Relaxed structures from a DFT study of these cases:
- the reaction Co* + DME(g) → Co(DME)* (DME = 1,2-dimethoxyethane) at a top Co atom (originally bonded to 5 Cl) on CoCl2(10-14)
- the reaction Co(DME)* + 2 Cl* → Co vacancy + CoCl2(DME)(g) (DME = 1,2-dimethoxyethane) at a top Co atom (originally bonded to 5 Cl) on CoCl2(10-14)
- the reaction Co* + 2 Cl* → Co vacancy + CoCl2(g) at a top Co atom (originally bonded to 5 Cl) on CoCl2(10-14)
- the reaction Co* + 2 Cl* + DME(g) → Co vacancy + CoCl2(DME)(g) (DME = 1,2-dimethoxyethane) at a top Co atom (originally bonded to 5 Cl) on CoCl2(10-14)
- the etch reaction CoCl2(s) + DME(g) → CoCl2(DME)(g) (DME = 1,2-dimethoxyethane) of bulk CoCl2 (R-3m)
- a top Co atom (originally bonded to 5 Cl) carrying 1 DME (DME = 1,2-dimethoxyethane) on CoCl2(10-14)

They can include metastable forms and reference structures, such as a clean host or a free molecule. Learned potentials proposed many of the starting structures, and made any amorphous part.

A slab (C4Cl48Co24H10O2, net moment 72 μB), relaxed in r2SCAN+rVV10 with the first 18 atoms held:
88
Lattice="12.6963 0 0 4.9352 11.6979 0 0 0 27.5" pbc="T T F"
Cl 12.586 0.162 6.004
Cl 2.826 2.115 6
Cl 5.766 4.064 6.002
Cl 8.706 6.013 6.003
Cl 11.646 7.96 6.004
Cl 14.584 9.909 6.005
Cl 7.898 0.851 6.411
Cl 10.836 2.801 6.411
Cl 13.774 4.753 6.413
Cl 4.016 6.702 6.414
Cl 6.955 8.65 6.414
Cl 9.894 10.598 6.411
Co 10.335 0.365 6.519
Co 13.272 2.317 6.518
Co 3.514 4.268 6.518
Co 6.454 6.216 6.52
Co 9.395 8.165 6.52
Co 12.332 10.114 6.519
Co 7.793 1.01 8.821
Co 10.73 2.961 8.825
Co 13.665 4.913 8.829
Co 3.908 6.864 8.828
Co 6.849 8.812 8.823
Co 9.789 10.758 8.822
Cl 10.195 0.577 8.856
Cl 5.409 1.414 8.874
Cl 13.132 2.527 8.854
Cl 8.349 3.364 8.876
Cl 3.372 4.481 8.853
Cl 11.283 5.31 8.885
Cl 6.314 6.429 8.855
Cl 14.217 7.27 8.887
Cl 9.254 8.377 8.856
Cl 4.467 9.215 8.882
Cl 12.193 10.324 8.859
Cl 7.403 11.164 8.873
Cl 0.018 0.002 11.318
Cl 7.73 1.114 11.263
Co 5.351 1.5 11.319
Cl 2.948 1.948 11.312
Cl 10.665 3.049 11.277
Co 8.283 3.451 11.321
Cl 5.873 3.886 11.31
Cl 13.605 4.993 11.269
Co 11.22 5.402 11.335
Cl 8.808 5.823 11.306
Cl 3.856 6.948 11.264
Co 14.147 7.375 11.316
Cl 6.795 8.908 11.268
Co 4.412 9.305 11.327
Cl 9.716 10.859 11.261
Co 7.347 11.26 11.316
Cl 11.739 7.744 11.385
Cl 14.746 9.737 11.391
Co 2.812 2.137 13.645
Co 5.753 4.091 13.643
Co 8.683 6.06 13.633
Co 12.571 0.186 13.65
Cl 5.252 1.651 13.746
Cl 8.17 3.599 13.749
Cl 14.124 7.415 13.718
Cl 4.377 9.454 13.748
Cl 12.249 10.227 13.7
Cl 7.265 11.412 13.749
Cl 11.088 5.502 13.783
Co 11.697 7.926 13.843
Co 14.56 9.852 13.82
Cl 9.345 8.21 14.113
Cl 13.264 2.339 14.2
Cl 3.507 4.28 14.211
Cl 6.431 6.241 14.188
Cl 10.351 0.372 14.257
O 12.036 8.029 15.926
H 12.638 6.087 16.04
O 14.295 9.494 15.984
H 11.129 9.811 16.143
H 16.177 8.75 16.194
H 13.022 11.088 16.267
C 11.914 9.252 16.648
C 12.68 6.98 16.658
C 15.501 9.395 16.749
C 13.212 10.105 16.702
H 13.722 7.234 16.858
H 15.955 10.38 16.884
H 12.139 6.814 17.593
H 15.283 8.947 17.722
H 11.58 9.01 17.662
H 13.528 10.238 17.739

A slab (C4Cl48Co24H10O2, net moment 72 μB), relaxed in r2SCAN+rVV10 with the first 18 atoms held:
88
Lattice="12.6963 0 0 4.9352 11.6979 0 0 0 27.5" pbc="T T F"
Cl 12.586 0.162 6.004
Cl 2.826 2.115 6
Cl 5.766 4.064 6.002
Cl 8.706 6.013 6.003
Cl 11.646 7.96 6.004
Cl 14.584 9.909 6.005
Cl 7.898 0.851 6.411
Cl 10.836 2.801 6.411
Cl 13.774 4.753 6.413
Cl 4.016 6.702 6.414
Cl 6.955 8.65 6.414
Cl 9.894 10.598 6.411
Co 10.335 0.365 6.519
Co 13.272 2.317 6.518
Co 3.514 4.268 6.518
Co 6.454 6.216 6.52
Co 9.395 8.165 6.52
Co 12.332 10.114 6.519
Co 7.795 1.006 8.823
Co 10.731 2.959 8.824
Co 13.667 4.913 8.828
Co 3.907 6.861 8.832
Co 6.852 8.808 8.824
Co 9.794 10.753 8.825
Cl 10.196 0.574 8.856
Cl 5.412 1.41 8.876
Cl 13.132 2.527 8.853
Cl 8.348 3.36 8.876
Cl 3.375 4.48 8.854
Cl 11.285 5.313 8.88
Cl 6.314 6.428 8.855
Cl 14.22 7.27 8.895
Cl 9.258 8.373 8.856
Cl 4.466 9.211 8.887
Cl 12.197 10.32 8.86
Cl 7.408 11.159 8.874
Cl 7.731 1.108 11.268
Co 5.353 1.5 11.319
Cl 2.952 1.946 11.306
Cl 10.665 3.05 11.269
Co 8.286 3.447 11.319
Cl 5.88 3.886 11.307
Cl 13.607 4.989 11.267
Co 11.221 5.408 11.322
Cl 8.808 5.828 11.301
Cl 3.853 6.946 11.275
Co 14.144 7.363 11.33
Cl 6.8 8.903 11.27
Co 4.416 9.302 11.33
Cl 9.724 10.855 11.267
Co 7.352 11.257 11.317
Cl 4.959 11.693 11.305
Cl 11.747 7.75 11.416
Cl 14.74 9.724 11.406
Co 12.56 0.194 13.635
Co 2.804 2.137 13.639
Co 5.74 4.085 13.639
Co 8.669 6.038 13.624
Cl 5.251 1.657 13.746
Cl 8.172 3.601 13.75
Cl 11.1 5.488 13.745
Cl 14.089 7.403 13.739
Cl 7.265 11.416 13.745
Cl 4.392 9.46 13.752
Co 14.593 9.835 13.819
Cl 12.253 10.2 13.798
Co 11.701 7.939 13.873
Cl 10.332 0.384 14.179
Cl 13.258 2.342 14.187
Cl 3.496 4.284 14.199
Cl 6.418 6.236 14.182
Cl 9.363 8.156 14.201
H 3.552 8.345 15.978
O 14.533 9.44 15.956
H 10.759 6.277 16.097
H 12.888 10.59 16.146
O 11.964 7.925 16.221
C 15.361 8.464 16.593
H 14.845 7.504 16.664
C 13.427 9.867 16.751
C 11.133 6.95 16.86
C 12.516 8.767 17.239
H 10.294 7.44 17.362
H 11.722 6.383 17.587
H 15.645 8.82 17.588
H 13.813 10.37 17.648
H 11.696 9.257 17.783
H 13.04 8.121 17.955

A slab (C4Cl48Co24H10O2, net moment 72 μB), relaxed in r2SCAN+rVV10 with the first 18 atoms held:
88
Lattice="12.6963 0 0 4.9352 11.6979 0 0 0 27.5" pbc="T T F"
Cl 12.586 0.162 6.004
Cl 2.826 2.115 6
Cl 5.766 4.064 6.002
Cl 8.706 6.013 6.003
Cl 11.646 7.96 6.004
Cl 14.584 9.909 6.005
Cl 7.898 0.851 6.411
Cl 10.836 2.801 6.411
Cl 13.774 4.753 6.413
Cl 4.016 6.702 6.414
Cl 6.955 8.65 6.414
Cl 9.894 10.598 6.411
Co 10.335 0.365 6.519
Co 13.272 2.317 6.518
Co 3.514 4.268 6.518
Co 6.454 6.216 6.52
Co 9.395 8.165 6.52
Co 12.332 10.114 6.519
Co 7.798 1.005 8.825
Co 10.734 2.956 8.823
Co 13.667 4.919 8.823
Co 3.907 6.865 8.834
Co 6.841 8.813 8.826
Co 9.792 10.755 8.822
Cl 10.199 0.573 8.857
Cl 5.415 1.408 8.877
Cl 13.137 2.53 8.853
Cl 8.352 3.357 8.876
Cl 3.374 4.483 8.855
Cl 11.283 5.307 8.871
Cl 6.309 6.43 8.857
Cl 14.225 7.276 8.881
Cl 9.248 8.376 8.854
Cl 4.455 9.214 8.894
Cl 12.197 10.323 8.857
Cl 7.41 11.161 8.875
Cl 7.736 1.103 11.271
Co 5.361 1.498 11.321
Cl 2.959 1.939 11.298
Cl 10.672 3.053 11.271
Co 8.292 3.445 11.32
Cl 5.888 3.885 11.298
Cl 13.604 5.008 11.261
Co 11.221 5.399 11.317
Cl 8.811 5.828 11.298
Cl 3.842 6.954 11.283
Co 14.146 7.385 11.318
Cl 11.736 7.772 11.274
Cl 6.784 8.903 11.268
Co 4.384 9.315 11.339
Cl 9.731 10.849 11.269
Co 7.355 11.248 11.319
Cl 4.962 11.692 11.296
Cl 14.707 9.732 11.459
Co 12.596 0.217 13.623
Co 2.835 2.149 13.631
Co 5.778 4.096 13.629
Co 8.691 6.057 13.631
Co 11.613 8.008 13.605
Cl 5.263 1.658 13.743
Cl 8.188 3.609 13.744
Cl 11.1 5.555 13.744
Cl 13.998 7.421 13.728
Cl 7.267 11.421 13.744
Cl 4.406 9.446 13.769
Co 14.664 9.811 13.988
Cl 12.296 10.16 14.026
Cl 10.365 0.441 14.074
Cl 9.358 8.216 14.131
Cl 13.295 2.372 14.173
Cl 3.532 4.306 14.152
Cl 6.442 6.249 14.184
H 3.119 7.22 15.571
H 14.194 5.416 15.888
O 14.78 9.69 16.056
H 13.431 11.221 16.186
H 4.079 9.344 16.522
C 15.683 7.498 16.624
C 15.788 8.984 16.82
C 14.147 10.722 16.83
C 14.217 5.693 16.946
O 14.427 7.085 17.111
H 3.806 7.026 17.191
H 14.894 11.44 17.177
H 2.309 5.114 17.444
H 13.258 5.46 17.404
H 13.633 10.259 17.674
H 15.618 9.219 17.872

A molecule (C4Cl2CoH10O2, net moment 3 μB), relaxed in r2SCAN+rVV10:
19
C4Cl2CoH10O2
Co 1.2 -1.035 0.308
Cl 2.856 -0.88 -1.075
Cl 0.82 -2.294 2.025
O 0.685 0.943 0.698
C 1.735 1.918 0.758
C -0.368 1.306 -0.201
C -1.343 0.162 -0.218
O -0.627 -0.987 -0.686
C -1.424 -2.18 -0.694
H 2.455 1.552 1.484
H 2.214 2.013 -0.218
H 1.321 2.874 1.086
H 0.049 1.477 -1.201
H -0.855 2.22 0.153
H -1.73 -0.035 0.789
H -2.175 0.377 -0.896
H -1.731 -2.433 0.322
H -0.792 -2.969 -1.092
H -2.291 -2.029 -1.34

A molecule (C4Cl2CoH10O2, net moment 3 μB), relaxed in r2SCAN+rVV10:
19
C4Cl2CoH10O2
Co -0.583 -0.649 1.491
Cl 1.473 -0.878 2.186
Cl -2.464 -1.249 2.333
O -0.418 -1.196 -0.513
C 0.29 -2.412 -0.794
C 0.106 -0.064 -1.217
C -0.705 1.123 -0.758
O -0.596 1.277 0.666
C 0.446 2.178 1.077
H -0.205 -3.193 -0.224
H 0.227 -2.628 -1.862
H 1.33 -2.321 -0.474
H -0.009 -0.216 -2.295
H 1.17 0.052 -0.977
H -1.764 0.952 -0.961
H -0.382 2.038 -1.259
H 1.42 1.837 0.721
H 0.448 2.172 2.163
H 0.218 3.176 0.699
